Relaxed crystal structures

Ag2S3 (Fdd2), relaxed in r2SCAN+rVV10:
{"group": "Fdd2", "cell": {"a": 12.162, "b": 16.744, "c": 4.385}, "sites": [["Ag", "16b", 0.049, 0.2071, 0], ["S", "8a", 0, 0, 0.3305], ["S", "16b", 0.1077, 0.0624, 0.0461]]}

AgS (Pbca), relaxed in r2SCAN+rVV10:
{"group": "Pbca", "cell": {"a": 5.68, "b": 7.47, "c": 7.444}, "sites": [["Ag", "8c", 0.4459, 0.1383, 0.8616], ["S", "8c", 0.1182, 0.062, 0.0921]]}

AgS2 (P21/c), relaxed in r2SCAN+rVV10:
{"group": "P2_1/c", "cell": {"a": 5.507, "b": 6.022, "c": 7.699, "beta": 105.05}, "sites": [["Ag", "4e", 0.1296, 0.3683, 0.2657], ["S", "4e", 0.1953, 0.6978, 0.4846], ["S", "4e", 0.4649, 0.1684, 0.5286]]}

AgS2 (P-1), relaxed in r2SCAN+rVV10:
{"group": "P-1", "cell": {"a": 5.501, "b": 6.045, "c": 7.71, "alpha": 89.03, "beta": 105.16, "gamma": 89}, "sites": [["Ag", "2i", 0.1257, 0.3876, 0.2646], ["Ag", "2i", 0.863, 0.8483, 0.2303], ["S", "2i", 0.201, 0.6993, 0.4896], ["S", "2i", 0.813, 0.1975, 0.0248], ["S", "2i", 0.4632, 0.1677, 0.5284], ["S", "2i", 0.5311, 0.6681, 0.9686]]}

AgS (R-3m), relaxed in r2SCAN+rVV10:
{"group": "R-3m", "cell": {"a": 4.271, "c": 16.365}, "sites": [["Ag", "6c", 0, 0, 0.2406], ["S", "6c", 0, 0, 0.0672]]}

Ag2S5 (C2), relaxed in r2SCAN+rVV10:
{"group": "C2", "cell": {"a": 11.732, "b": 4.485, "c": 5.669, "beta": 100.84}, "sites": [["Ag", "4c", 0.3891, 0.61, 0.5745], ["S", "2a", 0, -0.095, 0], ["S", "4c", 0.1436, 0.6365, -0.0253], ["S", "4c", 0.1566, 0.6024, 0.6198]]}

Ag3S (P-31m), relaxed in r2SCAN+rVV10:
{"group": "P-31m", "cell": {"a": 6.152, "c": 4.657}, "sites": [["Ag", "6k", 0.2719, 0, 0.2687], ["S", "2c", "1/3", "2/3", 0]]}

AgS (Pnnm), relaxed in r2SCAN+rVV10:
{"group": "Pnnm", "cell": {"a": 4.932, "b": 7.824, "c": 4.466}, "sites": [["Ag", "4g", 0.8332, 0.345, 0], ["S", "4g", 0.1545, 0.0958, 0]]}

Ag2S3 (C2/c), relaxed in r2SCAN+rVV10:
{"group": "C2/c", "cell": {"a": 15.482, "b": 4.167, "c": 8.742, "beta": 136.69}, "sites": [["Ag", "8f", 0.1558, 0.5823, 0.2843], ["S", "4e", 0, 0.2773, 0.25], ["S", "8f", 0.1227, -0.023, 0.5304]]}

Ag2S (Pn-3m), relaxed in r2SCAN+rVV10:
{"group": "Pn-3m", "origin": 2, "cell": {"a": 5.36}, "sites": [["Ag", "4b", 0, 0, 0], ["S", "2a", 0.25, 0.25, 0.25]]}

AgS3 (C2), relaxed in r2SCAN+rVV10:
{"group": "C2", "cell": {"a": 12.514, "b": 4.894, "c": 5.596, "beta": 90.28}, "sites": [["Ag", "4c", 0.3669, 0, 0.5119], ["S", "4c", 0.0929, 0.4089, 0.0401], ["S", "4c", 0.1299, 1.0212, 0.9869], ["S", "4c", 0.1469, -0.0097, 0.6175]]}
